Relaxed structures: Cmcm LaRh(010) on F-43m BN(100)

4 cells of LaRh(010) on 10 of BN(100), with [001] along [02-1]; the film is strained by +1.8% and −1.5% in the plane and +0.0% along its normal. The learned potential PET-MAD placed the film on the substrate, for up to three pairs of terminations. DFT then relaxed up to 6 Å on each side of the interface, with the rest of the substrate held and the rest of the film rigid, and the same atoms of each slab alone.

The interface (80 B, 16 La, 80 N and 16 Rh atoms), relaxed in r2SCAN+rVV10:
192
Lattice="-2.5531 7.6592 0 -7.6592 -2.5531 0 0 0 38.4" pbc="T T F"
N -5.109 -1.272 6.655
N -7.662 1.281 6.655
N -2.555 1.281 6.655
N -5.109 3.834 6.655
N -2.556 6.387 6.655
B -6.102 -1.276 7.608
B -4.116 -1.275 7.608
B -8.655 1.277 7.608
B -6.669 1.278 7.608
B -3.549 1.277 7.608
B -1.563 1.278 7.608
B -9.222 3.831 7.608
B -6.102 3.83 7.608
B -4.116 3.831 7.608
B -3.549 6.383 7.608
N -6.384 0 8.433
N -3.83 0 8.433
N -1.278 0 8.433
N -8.937 2.553 8.433
N -6.383 2.553 8.433
N -3.831 2.553 8.433
N -1.277 2.553 8.433
N -8.936 5.106 8.433
N -6.384 5.106 8.433
N -3.83 5.106 8.433
B -7.659 -2.532 9.357
B -7.659 -0.02 9.358
B -5.106 0.021 9.357
B -2.553 -0.02 9.358
B -5.106 2.533 9.358
B -7.659 2.574 9.357
B -2.553 2.574 9.357
B -7.659 5.086 9.358
B -5.106 5.127 9.357
B -2.553 5.086 9.358
N -7.66 -1.277 10.248
N -5.107 -1.276 10.238
N -7.66 1.277 10.238
N -5.107 1.276 10.248
N -2.554 1.277 10.238
N -7.66 3.829 10.248
N -5.107 3.83 10.238
N -2.554 3.829 10.248
N -5.107 6.383 10.248
N -2.554 6.383 10.238
B -6.383 -1.276 11.147
B -3.83 -1.276 11.147
B -6.383 1.276 11.147
B -3.83 1.276 11.147
B -1.276 1.277 11.147
B -8.936 3.83 11.147
B -6.383 3.83 11.147
B -3.83 3.83 11.147
B -1.276 3.83 11.147
B -3.83 6.383 11.147
N -6.383 0 12.05
N -3.83 0 12.05
N -1.276 0 12.05
N -8.936 2.553 12.05
N -6.383 2.553 12.05
N -3.83 2.553 12.05
N -1.276 2.553 12.05
N -8.936 5.106 12.05
N -6.383 5.106 12.05
N -3.83 5.106 12.05
B -7.659 0 12.953
B -5.106 0 12.953
B -2.553 0 12.953
B 0 0 12.953
B -7.659 2.553 12.953
B -5.106 2.553 12.953
B -2.553 2.553 12.953
B -7.659 5.106 12.953
B -5.106 5.106 12.953
B -2.553 5.106 12.953
N -7.659 -1.276 13.855
N -5.106 -1.276 13.855
N -7.659 1.276 13.855
N -5.106 1.277 13.855
N -2.553 1.276 13.855
N -7.659 3.83 13.855
N -5.106 3.83 13.855
N -2.553 3.83 13.855
N -5.106 6.383 13.855
N -2.553 6.383 13.855
B -6.383 -1.276 14.758
B -3.83 -1.276 14.758
B -6.383 1.276 14.758
B -3.83 1.276 14.758
B -1.276 1.277 14.758
B -8.936 3.83 14.758
B -6.383 3.83 14.758
B -3.83 3.83 14.758
B -1.276 3.83 14.758
B -3.83 6.383 14.758
N -6.383 0 15.661
N -3.83 0 15.661
N -1.276 0 15.661
N -8.936 2.553 15.661
N -6.383 2.553 15.661
N -3.83 2.553 15.661
N -1.276 2.553 15.661
N -8.936 5.106 15.661
N -6.383 5.106 15.661
N -3.83 5.106 15.661
B -7.659 0 16.563
B -5.106 0 16.563
B -2.553 0 16.563
B 0 0 16.563
B -7.659 2.553 16.563
B -5.106 2.553 16.563
B -2.553 2.553 16.563
B -7.659 5.106 16.563
B -5.106 5.106 16.563
B -2.553 5.106 16.563
N -5.115 -1.276 17.45
N -5.102 6.385 17.426
N -7.68 -1.273 17.462
N -7.657 1.277 17.483
N -5.113 1.268 17.489
N -2.558 1.283 17.462
N -7.645 3.826 17.469
N -5.107 3.821 17.46
N -2.545 3.834 17.481
N -2.544 6.386 17.456
B -6.38 6.377 18.306
B -3.824 6.39 18.314
B -6.407 -1.294 18.36
B -6.412 1.243 18.421
B -8.902 1.319 18.407
B -3.815 1.251 18.368
B -1.305 1.275 18.372
B -6.366 3.825 18.386
B -3.847 3.844 18.351
B -8.912 3.85 18.382
N -3.811 -0.038 19.236
N -1.296 -0.001 19.247
N -8.943 5.123 19.249
N -6.363 5.123 19.223
N -3.841 5.122 19.223
N -6.424 -0.056 19.314
N -8.905 2.604 19.307
N -3.831 2.558 19.294
N -1.29 2.568 19.342
N -6.369 2.541 19.357
B -2.558 -0.278 20.041
B -5.102 5.369 20.01
B -5.078 2.171 20.088
B -2.596 2.937 20.095
B -7.684 -0.361 20.154
B -5.093 -0.191 20.209
B -2.555 5.197 20.155
B -7.664 5.291 20.162
B -2.559 7.588 20.167
B -7.639 2.853 20.259
N -4.99 1.129 21.013
N -7.532 4.045 21.045
N -5.08 6.356 21.041
N -7.797 -1.402 21.145
N -2.655 3.965 21.064
Rh -8.006 2.868 22.697
La -3.079 6.431 22.694
La -6.866 5.628 22.808
La -1.807 2.672 22.951
Rh -6.91 -1.105 23.136
La -5.763 1.46 23.175
Rh -4.347 4.049 24.419
Rh -3.07 0.269 24.532
Rh -1.795 4.807 24.937
Rh -0.667 0.962 25.43
Rh -6.732 3.305 25.419
Rh -5.44 -0.585 25.479
La -8.824 4.624 26.229
La -4.964 5.929 26.195
La -7.582 0.843 26.309
La -3.705 2.184 26.254
La -4.996 -0.44 28.866
La -1.167 0.836 28.866
La -6.273 3.389 28.866
La -2.443 4.666 28.866
Rh -7.543 0.83 29.398
Rh -3.713 2.106 29.398
Rh -8.819 4.659 29.398
Rh -4.99 5.936 29.398
Rh -5.632 1.483 31.408
Rh -1.802 2.759 31.408
Rh -6.908 5.312 31.408
Rh -3.079 6.589 31.408
La -6.914 -1.072 31.985
La -3.085 0.205 31.985
La -8.191 2.758 31.985
La -4.361 4.035 31.985

The strained slab of Cmcm LaRh(010) alone (16 La and 16 Rh atoms), relaxed in r2SCAN+rVV10:
32
Lattice="-2.5531 7.6592 0 -7.6592 -2.5531 0 0 0 22.4" pbc="T T F"
La -5.528 1.383 6.712
La -1.693 2.655 6.711
La -6.803 5.214 6.713
La -2.966 6.481 6.71
Rh -6.891 -0.911 7.316
Rh -2.887 -0.164 7.32
Rh -8.177 2.915 7.316
Rh -4.165 3.666 7.319
Rh -4.891 -0.532 9.293
Rh -1.06 0.74 9.289
Rh -6.172 3.297 9.29
Rh -2.341 4.568 9.294
La -7.459 0.789 9.88
La -3.599 1.971 9.882
La -8.737 4.618 9.88
La -4.876 5.801 9.882
La -4.893 -0.53 12.435
La -1.064 0.746 12.435
La -6.17 3.299 12.435
La -2.34 4.576 12.435
Rh -7.44 0.74 12.967
Rh -3.61 2.016 12.967
Rh -8.716 4.569 12.967
Rh -4.887 5.846 12.967
Rh -5.529 1.393 14.977
Rh -1.699 2.669 14.977
Rh -6.805 5.223 14.977
Rh -2.976 6.499 14.977
La -6.811 -1.162 15.554
La -2.982 0.115 15.554
La -8.088 2.668 15.554
La -4.258 3.945 15.554
